Relaxed surfaces of HoPdAs (Pnma)

Miller indices refer to the conventional cell with roughly a = 7.0 Å, b = 4.1 Å, c = 7.9 Å. A slab's termination, or an adsorbate's site, needn't be the most stable one. Unless it was free, the lattice is the bulk crystal's, which may come from another functional.

A (210) slab (16 As, 16 Ho and 16 Pd atoms), relaxed in r2SCAN:
48
Lattice="7.8899 0 0 0 10.7821 0 0 0 24.6188" pbc="T T F"
As 0.99 0.403 7.619
As 2.955 5.794 7.619
Ho 2.363 2.986 7.89
Ho 1.582 8.377 7.89
Pd 0.5 5.381 8.55
Pd 3.445 10.772 8.55
As 4.922 2.033 8.576
As 6.913 7.424 8.576
Pd 7.416 2.379 8.677
Pd 4.419 7.77 8.677
Ho 5.464 4.869 8.792
Ho 6.371 10.26 8.792
As 0.967 3.511 10.398
As 2.978 8.902 10.398
Ho 1.52 0.649 10.516
Ho 2.425 6.04 10.516
Pd 3.496 2.897 10.669
Pd 0.449 8.288 10.669
Pd 4.487 0.149 11.229
Pd 7.348 5.54 11.229
Ho 6.324 2.465 11.413
Ho 5.511 7.856 11.413
As 4.865 4.973 11.589
As 6.97 10.364 11.589
As 3.025 1.234 13.029
As 0.92 6.625 13.029
Ho 1.566 3.743 13.206
Ho 2.379 9.134 13.206
Pd 0.542 0.667 13.39
Pd 3.403 6.058 13.39
Pd 4.394 3.31 13.95
Pd 7.44 8.701 13.95
Ho 5.465 0.168 14.103
Ho 6.37 5.559 14.103
As 6.923 2.697 14.221
As 4.912 8.088 14.221
Ho 2.426 1.339 15.827
Ho 1.519 6.73 15.827
Pd 0.474 3.828 15.942
Pd 3.471 9.219 15.942
As 2.968 4.175 16.043
As 0.977 9.566 16.043
Pd 7.39 0.826 16.069
Pd 4.445 6.218 16.069
Ho 5.527 3.222 16.728
Ho 6.308 8.613 16.728
As 4.935 0.413 17
As 6.9 5.804 17

A (101) slab (8 As, 8 Ho and 8 Pd atoms), relaxed in r2SCAN:
24
Lattice="4.0905 0 0 0 10.5629 0 0 0 24.5149" pbc="T T F"
As 1.023 7.676 7.622
Ho 3.068 9.75 7.941
Ho 1.023 4.911 8.288
As 1.023 1.102 8.717
Pd 3.068 2.756 8.816
Pd 3.068 7.042 9.149
Pd 1.023 9.27 9.995
As 3.068 4.808 10.328
Pd 1.023 3.316 10.867
Ho 3.068 0.978 11.042
Ho 1.023 6.626 11.358
As 3.068 8.754 11.597
As 1.023 1.808 12.918
Ho 3.068 3.937 13.157
Ho 1.023 9.585 13.473
Pd 3.068 7.247 13.648
As 1.023 5.755 14.187
Pd 3.068 1.293 14.52
Pd 1.023 3.52 15.365
Pd 1.023 7.807 15.699
As 3.068 9.461 15.798
Ho 3.068 5.651 16.227
Ho 1.023 0.813 16.574
As 3.068 2.887 16.893
